Relaxed structures from a DFT study of CoCp2 adsorbed on bare Si0.5Ge0.5(100), with buckled dimers (p(2×2))

They can include metastable forms and reference structures, such as a clean host or a free molecule. Learned potentials proposed many of the starting structures, and made any amorphous part.

A slab (C10CoGe28H26Si28, net moment 1 μB), relaxed in r2SCAN+rVV10 with the first 32 atoms held:
93
Lattice="11.0667 0 0 0 11.0667 0 0 0 31" pbc="T T F"
H 3.598 0.842 5.015
H 9.121 0.841 5.006
H 4.704 1.916 5.021
H 10.257 1.954 5.036
H 0.807 3.582 5.037
H 6.372 3.599 5.017
H 1.93 4.685 5.029
H 7.483 4.721 5.046
H 9.133 6.326 5.044
H 3.584 6.371 5
H 4.724 7.489 5.036
H 10.237 7.505 5.044
H 0.831 9.102 5.049
H 6.342 9.119 5.042
H 1.928 10.234 5.017
H 7.467 10.225 5.018
Ge 2.767 0 5.959
Ge 8.3 0 5.959
Si 0 2.767 5.959
Ge 5.533 2.767 5.959
Ge 2.767 5.533 5.959
Si 8.3 5.533 5.959
Si 0 8.3 5.959
Si 5.533 8.3 5.959
Si 1.383 1.383 7.343
Ge 6.917 1.383 7.343
Si 4.15 4.15 7.343
Ge 9.683 4.15 7.343
Si 1.383 6.917 7.343
Si 6.917 6.917 7.343
Ge 4.15 9.683 7.343
Ge 9.683 9.683 7.343
Si 2.713 2.818 8.673
Si 0.049 5.527 8.706
Ge 5.55 5.514 8.728
Ge 2.774 8.252 8.739
Si 8.246 8.321 8.69
Si 5.538 11.053 8.716
Ge 11.063 0.046 8.755
Ge 8.346 2.721 8.785
Ge 4.111 1.405 9.986
Ge 9.638 6.902 9.985
Si 1.413 9.697 10.019
Si 1.359 4.141 10.135
Si 6.953 4.128 10.068
Si 9.725 1.388 10.24
Ge 4.183 6.897 10.231
Ge 6.891 9.685 10.175
Si 2.752 11.054 11.341
Ge 5.506 2.785 11.408
Si 8.274 5.54 11.37
Ge 11.054 8.36 11.357
Si 0.025 2.787 11.577
Ge 2.763 5.45 11.623
Si 5.566 8.282 11.644
Ge 8.311 0.019 11.652
Si 1.504 1.382 12.826
Si 4.083 9.751 12.809
Ge 9.569 4.161 12.915
Si 7.022 6.829 12.858
Ge 1.375 7.015 12.912
Ge 6.966 1.562 13.047
Ge 4.194 4.027 13.031
Si 9.62 9.538 12.961
Si 4.844 0.73 13.629
Si 10.322 6.275 13.642
Si 0.554 10.491 13.625
Si 6.098 5.04 14.119
H 4.234 7.064 14.207
Ge 2.287 8.896 14.243
Ge 8.652 7.842 14.433
Ge 3.144 2.25 14.485
Ge 7.882 3.308 14.611
C 4.261 6.699 15.229
H 2.119 6.129 15.507
C 5.48 5.983 15.727
C 3.134 6.151 15.887
H 6.343 6.603 15.998
Co 3.399 8.25 16.205
H 3.054 11.011 16.611
C 4.964 5.115 16.803
C 3.615 5.209 16.88
H 5.53 9.973 16.889
C 3.304 10.085 17.111
C 4.615 9.552 17.281
H 5.596 4.496 17.426
H 2.975 4.645 17.545
C 2.379 9.204 17.772
H 1.308 9.329 17.814
C 4.495 8.33 17.985
H 5.301 7.656 18.232
C 3.113 8.132 18.308
H 2.707 7.276 18.823

A slab (C10CoGe28H26Si28, net moment 1 μB), relaxed in r2SCAN+rVV10 with the first 32 atoms held:
93
Lattice="11.0667 0 0 0 11.0667 0 0 0 31" pbc="T T F"
H 3.598 0.842 5.015
H 9.121 0.841 5.006
H 4.704 1.916 5.021
H 10.257 1.954 5.036
H 0.807 3.582 5.037
H 6.372 3.599 5.017
H 1.93 4.685 5.029
H 7.483 4.721 5.046
H 9.133 6.326 5.044
H 3.584 6.371 5
H 4.724 7.489 5.036
H 10.237 7.505 5.044
H 0.831 9.102 5.049
H 6.342 9.119 5.042
H 1.928 10.234 5.017
H 7.467 10.225 5.018
Ge 2.767 0 5.959
Ge 8.3 0 5.959
Si 0 2.767 5.959
Ge 5.533 2.767 5.959
Ge 2.767 5.533 5.959
Si 8.3 5.533 5.959
Si 0 8.3 5.959
Si 5.533 8.3 5.959
Si 1.383 1.383 7.343
Ge 6.917 1.383 7.343
Si 4.15 4.15 7.343
Ge 9.683 4.15 7.343
Si 1.383 6.917 7.343
Si 6.917 6.917 7.343
Ge 4.15 9.683 7.343
Ge 9.683 9.683 7.343
Si 5.534 0 8.723
Si 2.71 2.822 8.669
Si 0.051 5.514 8.695
Ge 5.545 5.532 8.719
Ge 2.764 8.26 8.744
Si 8.236 8.325 8.685
Ge 0.01 0.025 8.768
Ge 8.349 2.723 8.789
Ge 9.657 6.913 9.95
Ge 4.095 1.419 9.993
Si 6.955 4.161 10.05
Si 1.354 4.133 10.137
Si 1.438 9.7 10.071
Si 9.732 1.375 10.234
Ge 4.176 6.904 10.226
Ge 6.88 9.68 10.178
Si 8.309 5.553 11.341
Ge 5.562 2.793 11.38
Ge 11.05 8.31 11.361
Si 2.795 11.056 11.395
Ge 8.311 0.015 11.642
Si 0.059 2.735 11.58
Ge 2.755 5.457 11.616
Si 5.497 8.33 11.651
Si 6.972 6.853 12.8
Si 1.522 1.345 12.884
Ge 9.586 4.122 12.867
Si 9.688 9.572 12.919
Si 4.059 9.781 12.903
Ge 6.845 1.494 12.955
Ge 1.45 7.047 12.97
Ge 4.063 3.94 13.053
Si 6.186 4.791 13.613
Si 0.7 10.364 13.597
Si 10.481 6.14 13.687
Si 4.983 0.509 14.12
Ge 8.745 7.757 14.229
H 6.899 9.606 14.209
Ge 7.85 3.237 14.479
Ge 2.383 8.829 14.455
Ge 3.143 2.179 14.587
C 6.546 9.65 15.232
H 5.904 7.544 15.552
C 5.89 10.907 15.728
C 5.973 8.562 15.93
H 6.554 0.671 15.994
Co 8.008 8.626 16.292
H 10.834 8.575 16.447
H 9.609 10.972 16.592
C 5.008 10.441 16.822
C 5.052 9.094 16.923
C 9.941 8.797 17.015
C 9.304 10.069 17.098
H 4.426 0.044 17.442
H 4.48 8.486 17.61
C 9.21 7.873 17.827
H 9.44 6.825 17.946
C 8.162 9.912 17.924
H 7.43 10.673 18.145
C 8.111 8.56 18.388
H 7.348 8.141 19.025

A slab (C10CoGe28H26Si28, net moment 1 μB), relaxed in r2SCAN+rVV10 with the first 32 atoms held:
93
Lattice="11.0667 0 0 0 11.0667 0 0 0 31" pbc="T T F"
H 3.598 0.842 5.015
H 9.121 0.841 5.006
H 4.704 1.916 5.021
H 10.257 1.954 5.036
H 0.807 3.582 5.037
H 6.372 3.599 5.017
H 1.93 4.685 5.029
H 7.483 4.721 5.046
H 9.133 6.326 5.044
H 3.584 6.371 5
H 4.724 7.489 5.036
H 10.237 7.505 5.044
H 0.831 9.102 5.049
H 6.342 9.119 5.042
H 1.928 10.234 5.017
H 7.467 10.225 5.018
Ge 2.767 0 5.959
Ge 8.3 0 5.959
Si 0 2.767 5.959
Ge 5.533 2.767 5.959
Ge 2.767 5.533 5.959
Si 8.3 5.533 5.959
Si 0 8.3 5.959
Si 5.533 8.3 5.959
Si 1.383 1.383 7.343
Ge 6.917 1.383 7.343
Si 4.15 4.15 7.343
Ge 9.683 4.15 7.343
Si 1.383 6.917 7.343
Si 6.917 6.917 7.343
Ge 4.15 9.683 7.343
Ge 9.683 9.683 7.343
Si 2.722 2.81 8.659
Si 0.04 5.525 8.699
Ge 5.543 5.521 8.726
Ge 2.751 8.278 8.742
Si 8.255 8.315 8.688
Si 5.553 11.055 8.714
Ge 11.065 0.036 8.771
Ge 8.337 2.726 8.793
Ge 4.126 1.412 9.973
Ge 9.672 6.928 9.991
Si 1.347 4.114 10.1
Si 6.949 4.152 10.079
Si 1.406 9.698 10.075
Si 9.7 1.371 10.246
Ge 4.177 6.928 10.206
Ge 6.917 9.686 10.172
Si 2.798 0.014 11.332
Ge 5.564 2.741 11.423
Si 8.29 5.558 11.367
Ge 11.022 8.362 11.422
Ge 2.723 5.473 11.542
Si 0.028 2.763 11.554
Si 5.556 8.309 11.621
Ge 8.335 11.045 11.698
Si 1.437 1.285 12.773
Si 4.112 9.781 12.797
Ge 9.567 4.134 12.89
Ge 1.303 6.883 12.939
Si 7.055 6.929 12.874
Ge 4.155 4.117 12.982
Si 9.687 9.544 13.034
Ge 6.886 1.462 13.053
Si 6.28 4.88 13.658
Si 10.258 6.235 13.702
Ge 2.251 8.837 14.015
Si 0.499 10.569 14.036
Si 5.025 0.439 14.158
Ge 3.146 2.276 14.188
Ge 7.871 3.249 14.52
Ge 8.647 7.87 14.527
H 2.68 10.971 14.527
C 2.538 10.859 15.612
C 1.013 11.047 15.875
Co 3.958 1.137 16.006
C 2.722 9.373 15.95
H 0.688 0.99 16.127
H 3.728 9.029 16.182
H 6.666 1.607 16.758
H 4.99 3.693 16.765
C 0.671 9.98 16.849
C 1.633 9.04 16.887
C 5.652 1.599 17.128
C 4.768 2.704 17.137
H 10.8 9.943 17.389
H 1.596 8.125 17.464
C 4.962 0.472 17.677
C 3.526 2.274 17.698
H 2.644 2.881 17.831
H 5.364 10.546 17.8
C 3.653 0.9 18.039
H 2.875 0.275 18.448

A slab (C10CoGe28H26Si28, net moment 1 μB), relaxed in r2SCAN+rVV10 with the first 32 atoms held:
93
Lattice="11.0667 0 0 0 11.0667 0 0 0 31" pbc="T T F"
H 3.598 0.842 5.015
H 9.121 0.841 5.006
H 4.704 1.916 5.021
H 10.257 1.954 5.036
H 0.807 3.582 5.037
H 6.372 3.599 5.017
H 1.93 4.685 5.029
H 7.483 4.721 5.046
H 9.133 6.326 5.044
H 3.584 6.371 5
H 4.724 7.489 5.036
H 10.237 7.505 5.044
H 0.831 9.102 5.049
H 6.342 9.119 5.042
H 1.928 10.234 5.017
H 7.467 10.225 5.018
Ge 2.767 0 5.959
Ge 8.3 0 5.959
Si 0 2.767 5.959
Ge 5.533 2.767 5.959
Ge 2.767 5.533 5.959
Si 8.3 5.533 5.959
Si 0 8.3 5.959
Si 5.533 8.3 5.959
Si 1.383 1.383 7.343
Ge 6.917 1.383 7.343
Si 4.15 4.15 7.343
Ge 9.683 4.15 7.343
Si 1.383 6.917 7.343
Si 6.917 6.917 7.343
Ge 4.15 9.683 7.343
Ge 9.683 9.683 7.343
Si 2.711 2.821 8.673
Si 0.04 5.529 8.708
Ge 5.55 5.513 8.728
Ge 2.776 8.255 8.739
Si 8.248 8.32 8.69
Si 5.54 11.046 8.713
Ge 11.063 0.044 8.757
Ge 8.349 2.723 8.786
Ge 4.102 1.39 9.974
Ge 9.621 6.894 9.997
Si 1.406 9.687 10.021
Si 1.351 4.146 10.134
Si 6.954 4.129 10.067
Si 9.729 1.392 10.241
Ge 4.191 6.906 10.23
Ge 6.898 9.683 10.175
Si 2.74 11.051 11.341
Ge 5.515 2.759 11.381
Si 8.25 5.544 11.395
Ge 11.054 8.339 11.36
Si 0.022 2.793 11.584
Ge 2.76 5.462 11.611
Si 5.581 8.285 11.648
Ge 8.32 0.02 11.65
Si 1.507 1.391 12.834
Si 4.103 9.765 12.788
Ge 9.571 4.18 12.921
Si 7.013 6.841 12.91
Ge 1.391 7.021 12.937
Ge 6.985 1.572 13.047
Ge 4.202 4.018 12.968
Si 9.636 9.54 12.954
Si 4.858 0.748 13.614
Si 0.566 10.489 13.625
Si 10.334 6.294 13.653
Si 6.059 5.037 14.123
H 4.145 7.024 14.209
Ge 2.328 8.912 14.232
Ge 3.161 2.265 14.467
Ge 8.667 7.862 14.455
Ge 7.872 3.326 14.619
C 4.506 6.98 15.23
H 5.168 9.083 15.543
C 5.15 5.72 15.729
C 5.09 8.066 15.923
H 4.48 4.893 15.993
Co 3.053 8.027 16.291
H 0.232 8.159 16.47
H 1.393 5.727 16.586
C 6.036 6.18 16.822
C 6.006 7.528 16.918
C 1.123 7.907 17.028
C 1.725 6.617 17.098
H 6.611 5.508 17.445
H 6.584 8.133 17.603
C 1.885 8.805 17.841
C 2.876 6.737 17.915
H 1.687 9.858 17.968
H 3.588 5.953 18.126
C 2.969 8.084 18.389
H 3.748 8.477 19.022

A slab (C10CoGe28H26Si28, net moment 1 μB), relaxed in r2SCAN+rVV10 with the first 32 atoms held:
93
Lattice="11.0667 0 0 0 11.0667 0 0 0 31" pbc="T T F"
H 3.598 0.842 5.015
H 9.121 0.841 5.006
H 4.704 1.916 5.021
H 10.257 1.954 5.036
H 0.807 3.582 5.037
H 6.372 3.599 5.017
H 1.93 4.685 5.029
H 7.483 4.721 5.046
H 9.133 6.326 5.044
H 3.584 6.371 5
H 4.724 7.489 5.036
H 10.237 7.505 5.044
H 0.831 9.102 5.049
H 6.342 9.119 5.042
H 1.928 10.234 5.017
H 7.467 10.225 5.018
Ge 2.767 0 5.959
Ge 8.3 0 5.959
Si 0 2.767 5.959
Ge 5.533 2.767 5.959
Ge 2.767 5.533 5.959
Si 8.3 5.533 5.959
Si 0 8.3 5.959
Si 5.533 8.3 5.959
Si 1.383 1.383 7.343
Ge 6.917 1.383 7.343
Si 4.15 4.15 7.343
Ge 9.683 4.15 7.343
Si 1.383 6.917 7.343
Si 6.917 6.917 7.343
Ge 4.15 9.683 7.343
Ge 9.683 9.683 7.343
Si 2.706 2.825 8.673
Si 0.041 5.524 8.705
Ge 5.548 5.515 8.724
Ge 2.77 8.256 8.742
Si 8.241 8.318 8.684
Si 5.541 11.059 8.715
Ge 0.008 0.045 8.758
Ge 8.35 2.721 8.791
Ge 4.103 1.409 9.977
Ge 9.648 6.924 9.978
Si 1.424 9.704 10.036
Si 1.343 4.134 10.143
Si 6.976 4.162 10.066
Si 9.738 1.386 10.244
Ge 4.176 6.885 10.225
Ge 6.885 9.675 10.171
Ge 5.551 2.779 11.383
Si 8.312 5.542 11.382
Ge 0.005 8.345 11.353
Si 2.784 11.056 11.363
Si 0.034 2.769 11.61
Ge 2.712 5.484 11.625
Si 5.542 8.278 11.632
Ge 8.361 11.031 11.63
Si 4.029 9.659 12.85
Si 1.497 1.321 12.851
Ge 9.601 4.207 12.917
Si 7.036 6.888 12.867
Ge 1.33 7.053 12.923
Ge 6.962 1.477 12.98
Ge 4.08 3.975 13.024
Si 9.642 9.49 12.973
Si 4.87 0.606 13.612
Si 6.197 4.841 13.621
Si 0.646 10.337 13.585
Si 10.439 6.182 14.003
Ge 2.338 8.796 14.432
Ge 3.196 2.122 14.489
Ge 7.846 3.27 14.484
Ge 8.64 7.848 14.5
H 1.904 4.554 15.138
C 0.979 4.574 15.695
C 0.134 5.771 15.88
H 0.593 2.41 16.029
H 0.625 6.73 16.067
C 0.279 3.435 16.161
C 10.187 5.301 16.843
C 10.198 3.888 16.879
H 9.447 5.938 17.305
H 9.482 3.261 17.386
Co 0.847 4.624 17.7
H 3.632 4.67 17.669
C 2.784 4.691 18.338
H 2.328 6.871 18.518
H 2.437 2.513 18.734
C 2.101 5.852 18.792
C 2.152 3.538 18.916
C 0.999 5.414 19.579
C 1.056 3.982 19.682
H 0.256 6.048 20.036
H 0.349 3.359 20.208
